Relaxed surfaces of Ba2Sr2FeMnWTaO12 (Cc)

Miller indices refer to the conventional cell with roughly a = 11.5 Å, b = 11.4 Å, c = 8.1 Å, beta = 89.9°. A slab's termination, or an adsorbate's site, needn't be the most stable one. Unless it was free, the lattice is the bulk crystal's, which may come from another functional.

A (001) slab (8 Ba, 4 Fe, 4 Mn, 48 O, 8 Sr, 4 Ta and 4 W atoms), relaxed in r2SCAN with the first 33 atoms held:
80
Lattice="8.1348 0 0 0.0036 8.1348 0 0 0 31.8533" pbc="T T F"
O 4.059 8.045 12.075
O 4.08 2.031 13.75
O 5.972 4.16 13.802
O 5.952 0.004 13.919
O 8.031 1.969 13.914
Ta 4.053 3.937 13.89
Mn 8.101 4.04 13.91
O 0.084 6.158 13.916
O 2.153 8.129 13.949
Fe 8.061 8.118 13.917
W 4.028 8.007 13.954
O 4.025 6.156 14.128
O 2.166 4.129 14.175
O 4.106 0.273 15.788
Sr 6.208 1.813 15.93
Ba 1.877 1.909 15.917
Ba 6.172 6.147 15.928
Sr 1.758 6.157 15.898
O 8.106 8.111 15.925
O 4.272 3.861 15.961
O 8.047 4.056 16.089
O 2.033 4.079 17.764
O 4.163 5.97 17.816
O 6.158 0.082 17.93
Ta 3.939 4.052 17.904
O 0.007 5.952 17.933
O 1.973 8.03 17.928
Mn 4.044 8.099 17.923
Fe 8.122 8.057 17.931
O 8.13 2.149 17.962
W 8.009 4.025 17.968
O 6.158 4.022 18.142
O 4.131 2.164 18.189
Ba 6.16 5.952 7.948
O 4.454 3.932 7.985
O 7.786 3.935 8.061
Sr 6.138 2.119 8.344
O 6.488 8.071 9.158
W 0.19 4.037 9.824
O 2.033 3.991 9.778
Ta 4.118 4.047 9.801
O 4.195 6.019 9.837
O 8.113 5.893 9.881
Fe 0.062 0.028 10.026
O 8.038 2.118 9.993
O 1.904 8.041 10.032
Mn 3.859 8.086 10.003
O 4.224 2.047 10.061
O 6.084 4.01 10.146
O 0.139 4.059 11.753
Ba 1.955 1.94 11.897
Ba 6.179 6.088 11.899
O 7.965 8.118 11.897
Sr 6.267 2.028 12.019
O 3.833 4.225 11.966
Sr 1.84 6.124 11.952
O 0.273 4.06 19.784
Sr 6.131 1.699 19.886
Ba 1.974 1.81 19.904
Sr 1.897 6.332 19.915
O 3.666 4.238 20.021
Ba 6.254 6.23 20.037
O 8.089 8.125 19.987
O 4.178 8.102 20.058
O 4.004 2.063 21.831
O 6.029 4.011 21.801
O 2.249 8.095 21.788
Ta 4.19 3.959 21.866
Mn 8.07 4.004 21.859
O 0.402 5.844 21.881
O 4.152 6.145 21.933
O 6.019 0.13 21.96
O 0.265 2.119 22
W 4.164 8.008 22.024
Fe 8.051 0.212 22.128
O 3.105 4.15 23.383
Sr 1.912 6.313 23.625
O 3.843 0.016 23.813
O 0.385 8.104 23.881
Ba 2 1.851 23.978

A (010) slab (8 Ba, 4 Fe, 4 Mn, 48 O, 8 Sr, 4 Ta and 4 W atoms), relaxed in r2SCAN with the first 50 atoms held:
80
Lattice="8.0278 0 0 -0.0005 11.5069 0 0 0 30.0056" pbc="T T F"
Ta 4.011 0.103 12.046
Ba 2.023 3.076 12.104
Fe 0.024 5.82 12.084
O 2.032 5.794 12.121
O 6.046 5.794 12.134
Ba 2.034 8.55 12.143
Ba 6.048 8.55 12.112
Ta 8.025 0.103 12.209
Ba 6.037 3.076 12.151
Fe 4.038 5.82 12.171
O 2.068 0.003 12.417
O 7.937 10.096 13.406
O 4.296 1.302 13.517
O 7.884 1.432 13.575
O 4.034 4.435 13.594
O 0.023 7.094 13.583
O 4.248 10.062 13.636
O 0.055 4.238 13.651
O 4.039 7.294 13.674
O 1.894 2.656 14.837
Sr 6.05 5.835 14.772
Sr 2.005 5.911 14.766
O 2.196 8.702 14.948
W 4.075 8.75 14.943
Mn 4.03 2.921 15.009
Mn 0.016 8.675 14.997
O 6.21 2.949 15.058
W 0.061 2.997 15.063
Sr 2.036 0.082 15.234
Sr 6.019 0.158 15.239
O 5.908 8.41 15.169
O 0.026 1.541 16.332
O 4.037 1.34 16.423
O 0.234 4.308 16.369
O 3.87 7.186 16.431
O 4.069 9.991 16.355
O 0.02 10.188 16.412
O 0.282 7.056 16.489
O 3.923 4.342 16.599
O 6.081 5.756 17.589
Fe 0.024 0.066 17.835
Ta 4.01 5.857 17.797
O 2.032 0.04 17.872
O 6.046 0.04 17.885
Fe 4.038 0.066 17.921
Ba 2.034 2.796 17.894
Ba 6.048 2.796 17.863
Ba 2.023 8.829 17.855
Ba 6.037 8.829 17.902
Ta 8.024 5.857 17.959
O 0.043 9.931 7.779
O 1.839 8.304 9.016
O 6.275 8.368 9.092
W 0.061 8.989 9.212
Mn 4.021 8.598 9.469
Sr 1.827 5.93 9.644
Sr 6.264 5.959 9.645
O 4.043 6.678 10.32
O 0.015 4.6 10.592
O 0.048 7.294 10.569
O 0.151 10.1 10.614
O 3.957 1.534 10.901
O 3.963 9.878 10.922
O 0.149 1.503 11.001
O 6.059 11.399 12.037
O 2.045 5.646 17.969
O 4.163 7.257 19.004
O 7.977 4.125 19.083
O 7.971 7.288 19.104
O 4.061 1.541 19.438
O 4.165 4.347 19.393
O 4.028 10.354 19.414
O 0.03 0.923 19.685
Sr 2.249 0.205 20.36
Sr 5.842 0.177 20.362
Mn 0.01 2.845 20.536
W 4.075 3.234 20.793
O 2.259 2.614 20.911
O 5.854 2.551 20.988
O 4.055 4.172 22.229

A (001) slab (8 Ba, 4 Fe, 4 Mn, 48 O, 8 Sr, 4 Ta and 4 W atoms), relaxed in r2SCAN with the first 32 atoms held:
80
Lattice="8.1348 0 0 0.0036 8.1348 0 0 0 30.2432" pbc="T T F"
O 3.863 4.27 12.087
O 4.059 8.045 12.215
O 4.08 2.031 13.89
O 5.972 4.16 13.943
Ta 4.053 3.937 14.03
Mn 8.101 4.04 14.05
O 5.952 0.004 14.059
O 8.031 1.969 14.054
O 0.084 6.158 14.056
W 4.028 8.007 14.094
O 2.153 8.129 14.089
Fe 8.061 8.118 14.057
O 2.166 4.129 14.315
O 4.025 6.156 14.268
O 4.106 0.273 15.928
Sr 1.758 6.157 16.039
Sr 6.208 1.813 16.07
Ba 1.877 1.909 16.057
O 4.272 3.861 16.101
Ba 6.172 6.147 16.068
O 8.106 8.111 16.066
O 8.047 4.056 16.229
O 2.033 4.079 17.904
Ta 3.939 4.052 18.044
O 4.163 5.97 17.956
O 6.158 0.082 18.07
O 8.13 2.149 18.103
W 8.009 4.025 18.108
O 0.007 5.952 18.073
O 1.973 8.03 18.068
Mn 4.044 8.099 18.064
Fe 8.122 8.057 18.071
O 4.05 0.097 7.908
Ba 1.971 1.768 8.028
O 8.136 8.047 8
O 4.258 3.824 8.099
O 0.07 4.239 8.108
Ba 6 6.335 8.06
Sr 5.889 1.768 8.361
Sr 1.929 6.354 8.365
O 8.01 2.183 9.936
O 2.034 3.933 9.863
O 4.001 5.982 9.929
O 1.962 0.082 10.035
Ta 3.945 4.038 9.951
W 8.028 4.061 9.953
Fe 8.097 8.066 10.033
O 6.174 4.195 10.072
O 0.14 5.999 10.085
Mn 4.024 8.105 10.054
O 6.138 8.121 10.052
O 4.295 2.168 10.32
O 0.207 4.078 11.838
O 8.104 0 12.038
Ba 1.898 1.913 12.046
Sr 6.194 1.789 12.116
Ba 6.165 6.145 12.065
Sr 1.805 6.153 12.157
O 6.159 4.033 18.243
O 4.122 2.165 18.366
O 0.193 4.086 19.954
O 8.103 8.115 20.049
O 3.943 4.349 20.067
Sr 1.785 6.119 20.13
Ba 1.935 1.884 20.19
Sr 6.286 1.929 20.242
Ba 6.218 6.13 20.171
O 3.441 7.868 20.66
O 4.183 2.071 21.772
Ta 4.107 3.931 21.909
O 6.068 4.061 21.896
O 0.09 1.845 22.036
O 0.186 6.311 22.026
Fe 7.985 8.132 22.013
O 6.002 0.049 22.117
Mn 0.085 4.034 22.19
O 2.24 4.091 22.167
W 4.211 7.855 22.317
O 4.246 6.04 22.461
O 3.301 0.266 23.668

A (100) slab (8 Ba, 4 Fe, 4 Mn, 48 O, 8 Sr, 4 Ta and 4 W atoms, net moment 1 μB), relaxed in r2SCAN with the first 32 atoms held:
80
Lattice="8.0278 0 0 0 11.5018 0 0 0 27.2729" pbc="T T F"
Fe 4.038 0.043 12.142
Sr 2.006 2.639 12.05
Sr 6.051 2.644 12.126
Ta 4.011 5.67 12.105
Ta 8.025 5.832 12.105
Sr 2.037 8.857 12.126
Sr 6.02 8.863 12.05
Fe 0.024 11.459 12.142
O 6.047 0.006 12.168
O 6.082 5.462 12.205
O 2.068 6.04 12.205
O 2.033 11.495 12.168
O 4.035 1.466 13.527
O 0.021 10.036 13.527
O 3.924 4.472 13.619
O 7.938 7.03 13.619
O 0.056 1.524 13.724
O 0.235 4.242 13.653
O 4.249 7.26 13.653
O 4.07 9.978 13.724
Ba 6.038 0.023 14.886
Ba 2.024 11.478 14.886
W 0.062 2.935 14.965
Mn 4.031 2.881 15.04
O 6.21 2.931 15.013
Mn 0.017 8.621 15.04
O 2.197 8.571 15.013
W 4.076 8.566 14.965
Ba 6.049 5.735 15.165
Ba 2.035 5.767 15.165
O 1.895 2.71 15.305
O 5.909 8.792 15.305
O 4.139 1.45 7.974
O 0.124 10.053 7.974
O 4.052 4.392 8.143
O 0.038 7.11 8.143
W 4.034 2.815 9.095
Ba 2.039 5.751 9.146
Ba 6.053 5.752 9.145
W 0.02 8.687 9.094
O 2.083 2.852 9.209
O 6.097 8.65 9.209
Ba 6.065 0.017 9.422
O 6.013 2.992 9.384
O 1.999 8.511 9.384
Ba 2.051 11.485 9.423
Mn 0.032 2.878 9.492
Mn 4.046 8.624 9.491
O 0.045 1.355 10.694
O 4.042 1.668 10.668
O 0.029 9.834 10.668
O 4.059 10.148 10.692
O 3.872 4.335 10.805
O 0.253 4.382 10.801
O 4.267 7.12 10.801
O 7.886 7.168 10.805
O 0.035 4.277 16.316
O 4.058 7.254 16.325
O 7.902 1.377 16.385
O 3.894 10.143 16.356
O 4.098 4.196 16.696
O 0.069 7.289 16.726
O 1.994 0.149 17.594
O 6.006 11.312 17.59
Fe 7.962 5.635 17.822
O 2.248 5.708 17.81
O 5.978 5.708 17.8
Fe 4.076 5.803 17.822
Ta 8.012 0.117 17.966
Sr 6.013 8.485 18.034
Ta 3.988 11.343 17.968
Sr 2.011 3.066 18.078
Sr 2.118 8.336 18.138
Sr 6.161 3.056 18.199
O 0.093 9.799 18.448
O 4.105 1.651 18.48
O 0.097 4.328 19.003
O 4.115 7.078 18.967
O 3.908 10.071 19.221
O 7.9 1.322 19.27
